Relaxed structures from a DFT study of the asymmetric 73° grain boundary (4 -1 -3)/(-2 1 15) in D023 Al3Zr

They can include metastable forms and reference structures, such as a clean host or a free molecule. Learned potentials proposed many of the starting structures, and made any amorphous part.

A form of the boundary (186 Al and 62 Zr atoms), relaxed in r2SCAN:
248
Lattice="9.0065 0 -0.0099 -4.445 15.9222 0.0092 -3.6658 2.4754 30.58" pbc="T T T"
Al 5.186 5.484 0.113
Al 3.621 3.039 0.207
Zr 1.921 0.548 0.328
Al 5.014 14.029 0.5
Zr 3.531 11.601 0.644
Al 1.836 9.121 0.705
Al 0.255 6.631 0.83
Al 7.662 4.162 0.938
Al 6.079 1.695 1.077
Al 0.061 15.161 1.204
Zr -1.628 12.667 1.327
Al 5.9 10.243 1.451
Zr 4.426 7.809 1.578
Al 2.733 5.299 1.673
Al 1.148 2.856 1.763
Al 8.54 0.371 1.913
Al 2.533 13.845 2.077
Al 0.945 11.393 2.175
Zr -0.75 8.896 2.253
Al 6.782 6.452 2.393
Zr 5.331 3.995 2.548
Al 3.629 1.54 2.58
Al -2.432 14.969 2.751
Al 5.031 12.513 2.942
Al 1.832 7.619 3.024
Al 3.443 10.077 3.003
Zr 0.105 5.059 3.184
Al 7.66 2.636 3.382
Zr 1.763 16.13 3.526
Al 0.082 13.677 3.629
Al -1.529 11.179 3.796
Al 4.359 6.227 3.93
Al 5.926 8.75 3.886
Al 2.769 3.728 4.041
Zr 1.024 1.325 4.083
Al 4.124 14.811 4.416
Al 0.963 9.866 4.517
Zr 2.705 12.382 4.481
Al -0.646 7.429 4.666
Al 6.799 4.938 4.84
Al -0.855 16.029 4.858
Al 5.23 2.422 5.018
Al 1.807 5.979 5.124
Zr -2.513 13.443 5.192
Zr 3.516 8.506 5.303
Al 4.963 10.986 5.56
Al 7.67 1.158 5.836
Al 0.289 3.488 5.772
Al 0.155 12.104 5.897
Al 5.928 7.2 6.223
Zr -1.661 9.678 6.277
Zr 4.393 4.8 6.384
Al 2.795 2.28 6.457
Al -3.281 15.986 6.469
Al 1.988 14.325 6.583
Al 2.486 10.709 6.778
Al 0.882 8.456 6.875
Al -0.646 14.523 6.941
Zr -0.621 5.833 6.997
Al 6.782 3.485 7.173
Al 4.356 13.281 7.25
Al 2.572 6.65 7.348
Zr 5.347 0.892 7.61
Al -1.899 12.344 7.865
Al 1.745 4.276 8.179
Zr 4.352 8.582 8.283
Al 3.7 16.068 8.358
Al 0.874 11.967 8.508
Al -1.793 7.84 8.699
Al 4.387 3.363 8.879
Zr -2.682 15.017 8.896
Al 3.588 11.181 9.069
Zr 0.856 6.959 9.432
Al -2.679 10.306 9.405
Al 7.152 2.548 9.496
Al 0.063 14.602 9.497
Al 3.598 6.07 9.625
Al 0.937 1.863 9.748
Zr 2.759 13.74 9.764
Al -0.008 9.638 9.867
Zr 6.312 5.369 9.989
Al 3.556 1.185 10.215
Al -3.624 12.928 10.402
Al -0.042 4.546 10.463
Al 2.641 8.845 10.49
Zr -0.912 12.179 10.717
Al 1.829 16.318 10.753
Al 5.374 8.021 10.865
Zr 2.625 3.886 11.159
Al -4.488 15.577 11.202
Al 1.79 11.503 11.321
Al -0.972 7.294 11.427
Al 5.356 3.113 11.56
Zr 4.48 10.626 11.706
Al -1.787 14.84 11.704
Al 1.776 6.52 11.962
Zr -0.928 2.392 12.135
Al -1.807 9.938 12.216
Al 0.915 14.09 12.188
Al 4.504 5.737 12.347
Al 1.759 1.561 12.502
Zr 0.877 9.135 12.672
Al 3.604 13.356 12.655
Al -1.851 5.007 12.818
Al -2.708 12.576 13.131
Zr 0.012 16.812 13.098
Al 3.569 8.447 13.259
Al 0.862 4.246 13.355
Al 2.717 15.997 13.491
Zr -2.738 7.621 13.591
Al -0.014 11.839 13.606
Al 3.559 3.496 13.829
Al 2.693 11.096 14.098
Zr -3.592 15.302 14.081
Al -0.035 6.935 14.22
Al 6.254 2.759 14.304
Al -0.89 14.493 14.451
Zr 2.675 6.099 14.58
Al -3.621 10.335 14.563
Al -0.041 1.991 14.802
Al -0.922 9.578 15.036
Zr 1.805 13.81 15.042
Al 5.375 5.41 15.132
Al 2.654 1.242 15.288
Al -4.512 12.996 15.443
Zr -0.943 4.595 15.534
Al 1.784 8.828 15.539
Al 0.903 16.415 15.773
Al 4.483 8.071 16.012
Zr -1.813 12.306 15.995
Al 1.752 3.913 16.125
Al -5.392 15.647 16.271
Al 0.898 11.47 16.355
Zr 4.454 3.104 16.495
Al -1.831 7.309 16.477
Al -2.697 14.91 16.746
Al 0.876 6.566 16.969
Zr 3.6 10.785 16.985
Al -1.855 2.409 17.084
Al 0 14.16 17.22
Al -2.707 9.959 17.317
Al 3.57 5.83 17.445
Zr 0.85 1.594 17.477
Al 2.714 13.399 17.757
Al -2.742 5.05 17.92
Zr -0.015 9.271 17.903
Al -0.897 16.845 18.073
Al -3.642 12.669 18.228
Al -0.053 4.316 18.388
Al 2.669 8.468 18.36
Zr 1.79 16.013 18.44
Al -0.914 11.886 18.613
Al 2.649 3.566 18.871
Zr -3.618 7.78 18.87
Al -4.494 15.292 19.016
Al 1.834 11.112 19.148
Al -0.928 6.903 19.254
Al 5.35 2.829 19.374
Zr -1.763 14.52 19.416
Al -4.512 10.385 19.71
Al -0.966 2.088 19.823
Zr 1.774 6.227 19.858
Al -1.779 9.561 20.085
Al 0.904 13.86 20.112
Al 4.486 5.478 20.174
Al -2.694 17.221 20.36
Zr -5.449 13.037 20.587
Al 0.871 8.768 20.709
Zr -1.897 4.666 20.811
Al -0.074 16.543 20.827
Al -2.736 12.336 20.95
Al 0.799 3.804 21.078
Zr 0.006 11.447 21.143
Al -6.29 15.858 21.08
Al 3.541 8.1 21.17
Al -2.726 7.225 21.506
Zr 3.544 3.389 21.679
Al -3.525 15.043 21.697
Al 2.655 10.565 21.877
Al -0.012 6.439 22.067
Al 6.168 2.338 22.207
Zr -3.49 9.824 22.293
Al -0.883 14.13 22.396
Al 2.761 6.061 22.711
Zr -4.485 17.514 22.965
Al -1.71 11.756 23.227
Al -3.494 5.125 23.325
Al -5.919 14.921 23.403
Al 1.508 3.882 23.634
Zr 1.483 12.573 23.578
Al -0.02 9.95 23.701
Al -1.624 7.697 23.797
Al -1.126 4.081 23.992
Al 4.143 2.42 24.107
Al -1.933 16.126 24.119
Zr -3.53 13.605 24.192
Zr 2.523 8.727 24.298
Al -5.065 11.206 24.352
Al 0.707 6.302 24.678
Al -6.808 17.248 24.739
Al 0.573 14.917 24.804
Al -4.101 7.42 25.015
Zr -2.653 9.9 25.272
Zr 3.375 4.963 25.383
Al -0.945 12.426 25.452
Al -4.368 15.984 25.557
Al 1.717 2.377 25.717
Al -5.937 13.468 25.735
Al 1.508 10.977 25.909
Zr -1.842 6.024 26.095
Al -0.101 8.54 26.059
Al -3.262 3.595 26.16
Al -1.906 14.678 26.534
Zr -0.162 17.081 26.492
Al -3.497 12.179 26.646
Al -5.064 9.656 26.689
Al 2.391 7.227 26.779
Al 0.78 4.729 26.946
Zr -0.901 2.276 27.049
Al -6.798 15.77 27.193
Zr 0.757 13.347 27.392
Al -4.168 5.893 27.634
Al -2.581 8.329 27.572
Al -0.97 10.786 27.551
Al 3.295 3.437 27.825
Zr -4.468 14.411 28.027
Al -2.767 16.866 27.995
Al -5.92 11.953 28.182
Zr 1.612 9.51 28.322
Al -0.083 7.013 28.401
Al -1.671 4.561 28.498
Al -7.678 18.035 28.662
Al -0.286 15.55 28.812
Al -1.871 13.107 28.902
Zr -3.564 10.597 28.998
Al -5.038 8.163 29.124
Zr 2.49 5.739 29.248
Al 0.801 3.245 29.371
Al -5.217 16.711 29.499
Al -6.799 14.244 29.637
Al 0.607 11.774 29.745
Zr -2.669 6.805 29.931
Al -0.974 9.284 29.87
Al 4.854 4.377 30.065
Zr -1.059 17.858 30.248
Al -2.759 15.367 30.368
Al -4.324 12.922 30.463
Al -5.888 10.437 30.58

A form of the boundary (186 Al and 62 Zr atoms), relaxed in r2SCAN:
248
Lattice="9.0065 0 -0.0079 -4.445 15.9222 -0.0051 -3.6723 2.5091 30.5786" pbc="T T T"
Al -2.223 7.961 0
Al 5.185 5.484 0.112
Al 3.621 3.039 0.207
Zr 1.921 0.548 0.328
Al 5.014 14.028 0.5
Zr 3.531 11.601 0.645
Al 1.836 9.121 0.706
Al 0.255 6.631 0.83
Al 7.662 4.162 0.938
Al 6.079 1.695 1.076
Al 0.061 15.161 1.204
Zr -1.628 12.667 1.328
Al 5.9 10.242 1.451
Zr 4.426 7.808 1.578
Al 2.733 5.299 1.673
Al 1.148 2.856 1.762
Al 8.54 0.371 1.913
Al 2.533 13.844 2.077
Al 0.945 11.393 2.175
Zr -0.75 8.895 2.253
Al 6.782 6.452 2.392
Zr 5.33 3.994 2.548
Al 3.629 1.54 2.579
Al -2.433 14.968 2.751
Al 5.03 12.513 2.942
Al 1.832 7.619 3.024
Al 3.443 10.076 3.003
Zr 0.105 5.059 3.184
Al 7.66 2.636 3.382
Zr 1.763 16.13 3.525
Al 0.082 13.677 3.63
Al -1.529 11.179 3.796
Al 4.358 6.226 3.93
Al 5.925 8.749 3.886
Al 2.768 3.728 4.041
Zr 1.023 1.325 4.082
Al 4.123 14.81 4.416
Al 0.962 9.866 4.516
Zr 2.704 12.382 4.481
Al -0.65 7.427 4.665
Al 6.798 4.938 4.84
Al -0.855 16.029 4.857
Al 5.229 2.421 5.017
Al 1.805 5.979 5.126
Zr -2.514 13.442 5.193
Zr 3.515 8.505 5.303
Al 4.963 10.985 5.56
Al 7.669 1.158 5.835
Al 0.289 3.488 5.772
Al 0.156 12.104 5.899
Al 5.926 7.199 6.226
Zr -1.66 9.678 6.278
Zr 4.392 4.798 6.383
Al 2.794 2.278 6.457
Al -3.282 15.986 6.468
Al 1.989 14.324 6.588
Al 2.484 10.706 6.78
Al 0.882 8.448 6.866
Al -0.646 14.526 6.941
Zr -0.622 5.833 6.997
Al 6.781 3.484 7.171
Al 4.357 13.282 7.251
Al 2.577 6.651 7.35
Zr 5.348 0.893 7.611
Al -1.898 12.346 7.865
Al 1.746 4.277 8.18
Zr 4.353 8.585 8.284
Al 3.701 16.072 8.351
Al 0.876 11.972 8.509
Al -1.793 7.842 8.699
Al 4.387 3.366 8.88
Zr -2.682 15.02 8.897
Al 3.586 11.184 9.07
Zr 0.857 6.962 9.431
Al -2.68 10.308 9.406
Al 7.154 2.552 9.496
Al 0.063 14.605 9.498
Al 3.598 6.075 9.63
Al 0.937 1.866 9.749
Zr 2.76 13.745 9.764
Al -0.009 9.642 9.866
Zr 6.311 5.373 9.99
Al 3.556 1.188 10.216
Al -3.625 12.93 10.401
Al -0.041 4.551 10.465
Al 2.64 8.849 10.49
Zr -0.912 12.183 10.718
Al 1.829 16.322 10.753
Al 5.374 8.024 10.866
Zr 2.625 3.889 11.16
Al -4.488 15.58 11.202
Al 1.79 11.507 11.321
Al -0.971 7.297 11.427
Al 5.356 3.117 11.56
Zr 4.48 10.63 11.707
Al -1.786 14.843 11.705
Al 1.777 6.524 11.963
Zr -0.928 2.397 12.136
Al -1.807 9.941 12.216
Al 0.915 14.094 12.188
Al 4.504 5.74 12.349
Al 1.759 1.565 12.503
Zr 0.877 9.139 12.672
Al 3.604 13.36 12.656
Al -1.851 5.011 12.819
Al -2.708 12.579 13.131
Zr 0.012 16.816 13.099
Al 3.569 8.451 13.259
Al 0.862 4.25 13.356
Al 2.717 16.001 13.491
Zr -2.737 7.625 13.591
Al -0.014 11.843 13.607
Al 3.559 3.5 13.83
Al 2.693 11.1 14.099
Zr -3.592 15.306 14.081
Al -0.035 6.939 14.221
Al 6.254 2.763 14.305
Al -0.89 14.497 14.451
Zr 2.676 6.103 14.581
Al -3.621 10.338 14.564
Al -0.041 1.995 14.803
Al -0.922 9.582 15.037
Zr 1.805 13.814 15.043
Al 5.375 5.414 15.134
Al -1.791 17.168 15.283
Al -4.512 13 15.443
Zr -0.943 4.6 15.534
Al 1.784 8.832 15.54
Al 0.903 16.419 15.774
Al 4.483 8.076 16.013
Zr -1.813 12.311 15.996
Al 1.752 3.917 16.125
Al -5.392 15.651 16.272
Al 0.897 11.475 16.356
Zr 4.454 3.108 16.495
Al -1.831 7.314 16.478
Al -2.697 14.914 16.747
Al 0.876 6.571 16.97
Zr 3.6 10.789 16.985
Al -1.855 2.413 17.085
Al 0 14.164 17.221
Al -2.707 9.963 17.317
Al 3.57 5.835 17.446
Zr 0.85 1.598 17.478
Al 2.713 13.403 17.758
Al -2.742 5.054 17.921
Zr -0.015 9.275 17.905
Al -0.897 16.85 18.074
Al -3.642 12.674 18.228
Al -0.053 4.32 18.388
Al 2.669 8.473 18.361
Zr 1.79 16.017 18.441
Al -0.914 11.89 18.614
Al 2.649 3.571 18.872
Zr -3.618 7.784 18.87
Al -4.494 15.297 19.017
Al 1.834 11.117 19.149
Al -0.928 6.907 19.256
Al 5.35 2.834 19.375
Zr -1.763 14.525 19.416
Al -4.512 10.39 19.711
Al -0.966 2.092 19.823
Zr 1.774 6.231 19.859
Al -1.778 9.565 20.087
Al 0.903 13.864 20.112
Al 4.487 5.484 20.175
Al -2.694 17.226 20.36
Zr -5.449 13.041 20.587
Al 0.871 8.772 20.711
Zr -1.897 4.669 20.812
Al -0.075 16.548 20.828
Al -2.735 12.339 20.947
Al 0.799 3.809 21.079
Zr 0.005 11.452 21.146
Al -6.291 15.862 21.081
Al 3.542 8.106 21.171
Al -2.724 7.23 21.507
Zr 3.544 3.394 21.68
Al -3.525 15.048 21.697
Al 2.655 10.572 21.878
Al -0.014 6.442 22.068
Al 6.168 2.342 22.218
Zr -3.491 9.829 22.293
Al -0.884 14.137 22.397
Al 2.76 6.068 22.712
Zr -4.485 17.521 22.966
Al -1.715 11.763 23.227
Al -3.495 5.132 23.325
Al -5.919 14.93 23.406
Al 1.508 3.888 23.636
Zr 1.484 12.581 23.579
Al -0.02 9.966 23.711
Al -1.621 7.708 23.797
Al -1.126 4.09 23.988
Al 4.144 2.428 24.109
Al -1.932 16.136 24.12
Zr -3.529 13.616 24.194
Zr 2.522 8.736 24.299
Al -5.064 11.215 24.351
Al 0.706 6.31 24.678
Al -6.807 17.256 24.742
Al 0.573 14.926 24.804
Al -4.101 7.429 25.017
Zr -2.653 9.909 25.274
Zr 3.376 4.972 25.384
Al -0.943 12.435 25.451
Al -4.367 15.993 25.559
Al 1.718 2.385 25.72
Al -5.936 13.476 25.737
Al 1.512 10.987 25.912
Zr -1.842 6.032 26.095
Al -0.1 8.548 26.061
Al -3.261 3.604 26.161
Al -1.906 14.686 26.535
Zr -0.161 17.09 26.494
Al -3.496 12.188 26.647
Al -5.063 9.665 26.691
Al 2.391 7.235 26.78
Al 0.78 4.737 26.947
Zr -0.901 2.284 27.052
Al -6.797 15.778 27.194
Zr 0.757 13.355 27.393
Al -4.168 5.901 27.635
Al -2.581 8.338 27.574
Al -0.969 10.795 27.552
Al 3.295 3.446 27.826
Zr -4.468 14.42 28.029
Al -2.767 16.874 27.998
Al -5.92 11.962 28.184
Zr 1.612 9.519 28.324
Al -0.083 7.021 28.402
Al -1.67 4.57 28.499
Al -7.677 18.043 28.664
Al -0.285 15.558 28.814
Al -1.87 13.115 28.904
Zr -3.564 10.606 28.999
Al -5.038 8.172 29.126
Zr 2.491 5.747 29.249
Al 0.801 3.253 29.373
Al -5.217 16.719 29.501
Al -6.799 14.252 29.639
Al 0.607 11.783 29.747
Zr -2.669 6.813 29.932
Al -0.974 9.293 29.871
Al 4.855 4.386 30.068
Zr -1.059 17.866 30.249
Al -2.759 15.375 30.37
Al -4.323 12.93 30.465

A form of the boundary (198 Al and 66 Zr atoms), relaxed in r2SCAN:
264
Lattice="9.0065 0 -0.0033 -4.445 15.9222 -0.0142 3.5819 -6.2078 32.5464" pbc="T T T"
Al 2.281 7.961 0
Al 0.685 5.5 0.092
Al 8.12 3.034 0.214
Zr 6.428 0.539 0.337
Al 0.498 14.022 0.507
Al 6.34 9.099 0.743
Zr -0.979 11.585 0.662
Al 4.777 6.644 0.816
Al 3.177 4.176 0.917
Al 1.574 1.707 1.054
Al 4.566 15.153 1.213
Zr 2.867 12.667 1.329
Al 1.393 10.237 1.471
Al 7.233 5.328 1.646
Zr -0.086 7.811 1.583
Al 5.655 2.849 1.769
Al 4.056 0.381 1.907
Al -1.986 13.822 2.073
Al 5.464 11.386 2.182
Zr 3.756 8.882 2.27
Al 2.293 6.448 2.352
Zr 0.817 4.036 2.494
Al 8.125 1.504 2.61
Al 2.103 14.968 2.779
Al 0.493 12.506 2.933
Al 6.342 7.611 3.123
Al -1.084 10.039 3.084
Zr 4.658 5.096 3.162
Al 3.174 2.681 3.33
Zr 1.698 0.216 3.483
Al 4.559 13.624 3.663
Al 2.972 11.197 3.751
Al -0.166 6.301 3.935
Al 1.381 8.707 3.87
Al 7.241 3.801 3.963
Zr 5.521 1.287 4.141
Al -0.391 14.782 4.332
Al 5.44 9.927 4.526
Zr -1.869 12.338 4.558
Al 3.827 7.346 4.665
Al 0.726 2.463 4.815
Al 2.339 4.99 4.793
Al 8.108 -0.032 5.045
Zr 1.974 13.415 5.174
Al 6.374 6.039 5.383
Al 0.512 10.993 5.403
Zr -0.883 8.533 5.545
Al 4.841 3.646 5.633
Al 3.153 1.232 5.714
Al -2.976 14.629 5.91
Zr 2.884 9.603 6.023
Al 7.205 2.219 6.202
Zr -0.091 4.727 6.171
Al 4.553 12.059 6.191
Al 5.467 8.345 6.598
Al 5.664 -0.27 6.703
Al -0.371 13.388 6.721
Al 1.384 7.177 6.831
Al 2.418 3.489 7.045
Zr 3.917 5.929 7.169
Zr 0.687 1.257 7.331
Al -1.847 10.701 7.254
Al 3.676 14.375 7.528
Al 3.039 -0.178 7.888
Al 7.162 6.112 7.944
Al 0.775 9.73 7.926
Zr 4.752 2.024 8.007
Al 7.292 3.481 8.431
Zr -2.662 13.192 8.37
Al 3.653 8.872 8.538
Al 7.197 0.732 8.86
Zr 0.816 4.859 8.931
Zr 2.793 11.654 8.955
Al 6.335 8.307 9.067
Al 0.085 12.576 9.142
Al 3.61 4.203 9.407
Al -0.047 7.543 9.434
Al 0.86 -0.302 9.619
Al 5.422 10.895 9.743
Al 2.709 6.735 9.895
Al 3.641 -0.96 10.135
Al -0.041 2.455 10.212
Al 6.409 -1.659 10.28
Al 5.398 5.997 10.286
Zr -0.86 10.137 10.252
Zr 2.7 1.776 10.631
Al 4.535 13.449 10.748
Al 1.823 9.434 10.771
Al 7.965 5.149 10.923
Al 5.47 1.107 10.959
Zr 4.491 8.605 11.237
Al -1.803 12.735 11.268
Al 1.79 4.417 11.46
Al 0.946 11.994 11.718
Zr 8.098 0.249 11.792
Al 4.575 3.669 11.848
Al 7.215 7.901 11.805
Al 3.63 11.249 12.138
Al 1.82 -0.483 12.186
Zr 0.906 7.038 12.153
Al 7.181 2.907 12.371
Al 6.323 10.508 12.636
Zr 4.544 -1.196 12.695
Al 3.613 6.326 12.698
Al 0.921 2.147 12.904
Al 7.203 -2.055 13.034
Zr 6.305 5.531 13.128
Al 0.034 9.742 13.114
Al 3.621 1.427 13.356
Al 2.712 8.982 13.585
Zr 5.441 13.201 13.623
Al -0.012 4.841 13.741
Al 6.313 0.671 13.884
Al -0.86 12.403 13.992
Zr 2.705 4.009 14.121
Al 5.406 8.233 14.08
Al 9.01 -0.11 14.404
Zr 1.837 11.696 14.543
Al -0.886 7.477 14.562
Al 5.419 3.344 14.719
Al 2.71 -0.862 14.863
Al 4.526 10.875 14.928
Al 1.816 6.718 15.033
Zr 8.113 2.497 15.102
Al 5.403 -1.614 15.335
Al 4.513 5.97 15.532
Zr -1.776 10.195 15.496
Al 1.811 1.816 15.694
Al 8.101 -2.383 15.812
Al 0.925 9.363 15.857
Al 7.219 5.222 16.034
Zr 4.514 1.006 16.053
Al 6.347 12.802 16.253
Al 0.913 4.46 16.508
Zr 3.617 8.676 16.488
Al 7.207 0.319 16.684
Al 0.031 12.065 16.73
Al 6.321 7.866 16.848
Zr 9.908 -0.513 17.046
Al 3.619 3.712 17.01
Al 2.728 11.296 17.207
Zr 0.018 7.185 17.44
Al 6.315 2.964 17.508
Al 3.605 -1.193 17.614
Al 5.422 10.545 17.679
Al 2.712 6.338 17.823
Zr 6.295 -2.014 17.998
Al 9.017 2.205 17.98
Al -0.879 9.792 18.137
Zr 5.427 5.673 18.421
Al 8.992 -2.721 18.55
Al 2.726 1.449 18.462
Al 1.819 9.012 18.658
Al 8.143 4.841 18.801
Zr 2.691 -3.519 18.918
Al 5.42 0.7 18.956
Al 4.511 8.256 19.186
Al 8.097 -0.06 19.428
Zr 1.827 4.151 19.414
Al 0.928 11.737 19.507
Al 7.21 7.535 19.638
Al 4.518 3.356 19.844
Zr 3.587 10.878 19.847
Al 1.809 -0.826 19.905
Al 0.95 6.775 20.171
Al 4.502 -1.567 20.404
Zr 7.226 2.644 20.388
Al 6.312 10.166 20.356
Al 0.917 1.782 20.737
Al 3.556 6.014 20.694
Zr 0.033 9.433 20.75
Al 7.186 -2.312 20.824
Al 6.341 5.265 21.081
Al 9.934 -3.053 21.273
Zr 3.641 1.077 21.305
Al 0.166 4.533 21.618
Al 2.661 8.575 21.583
Al 3.596 -3.767 21.793
Al 6.309 0.248 21.77
Zr 5.431 7.906 21.911
Zr 8.992 -0.455 22.289
Al 2.733 3.685 22.256
Al 8.172 7.227 22.33
Al 1.723 11.341 22.262
Al 4.491 10.642 22.407
Al 5.423 2.947 22.646
Al 2.71 -1.213 22.798
Al 7.272 9.984 22.922
Al 8.178 2.139 23.107
Al 4.522 5.479 23.134
Al 8.046 -2.894 23.399
Al 1.797 1.375 23.474
Zr 5.339 -1.972 23.587
Zr 7.316 4.823 23.611
Al 0.935 8.95 23.682
Al 4.479 0.81 24.003
Al 0.839 6.201 24.111
Zr 10.794 -3.51 24.171
Zr 3.38 7.658 24.534
Al 7.356 -0.048 24.616
Al 0.969 3.57 24.598
Al 5.093 9.861 24.654
Al 4.456 -4.693 25.014
Zr 7.444 8.425 25.21
Al 9.979 -1.019 25.287
Zr 4.215 3.753 25.373
Al 5.714 6.193 25.497
Al 6.747 2.505 25.71
Al 8.503 -3.706 25.821
Al 2.467 9.952 25.839
Al 2.664 1.337 25.943
Al 0.927 7.463 26.34
Al 3.578 -2.377 26.351
Zr 8.222 4.955 26.37
Zr 5.247 0.079 26.519
Al 11.107 -4.947 26.632
Al 4.979 8.45 26.828
Al 3.291 6.036 26.909
Zr 9.015 1.149 26.997
Al 7.619 -1.311 27.138
Al 1.758 3.643 27.158
Zr 6.157 -3.733 27.367
Al 0.023 9.714 27.496
Al 5.792 4.692 27.749
Al 7.406 7.219 27.727
Al 4.304 2.336 27.876
Zr 10.001 -2.656 27.983
Al 2.692 -0.245 28.015
Al 8.522 -5.1 28.209
Zr 2.611 8.395 28.401
Al 8.297 3.381 28.607
Al 0.891 5.881 28.579
Al 6.75 0.975 28.672
Al 5.159 -1.515 28.79
Al 3.573 -3.942 28.878
Zr 6.434 9.466 29.059
Al 4.957 7.001 29.211
Al 1.789 2.071 29.419
Zr 3.474 4.586 29.38
Al 9.215 -0.357 29.457
Al 7.639 -2.824 29.609
Al 6.029 -5.286 29.762
Al 0.006 8.178 29.931
Zr 7.315 5.646 30.048
Al 5.839 3.234 30.19
Zr 4.376 0.8 30.271
Al 2.667 -1.704 30.36
Al 10.118 -4.14 30.469
Al 4.076 9.301 30.634
Al 2.476 6.834 30.772
Al 0.898 4.354 30.896
Zr 8.217 1.871 30.959
Al 6.739 -0.555 31.071
Zr 5.264 -2.985 31.213
Al 3.566 -5.47 31.328
Al 6.558 7.975 31.487
Al 4.954 5.506 31.624
Al 3.355 3.038 31.725
Al 1.792 0.583 31.798
Zr 9.111 -1.903 31.88
Al 7.634 -4.34 32.035
Zr 1.704 9.143 32.205
Al 0.012 6.648 32.327
Al 7.447 4.182 32.45
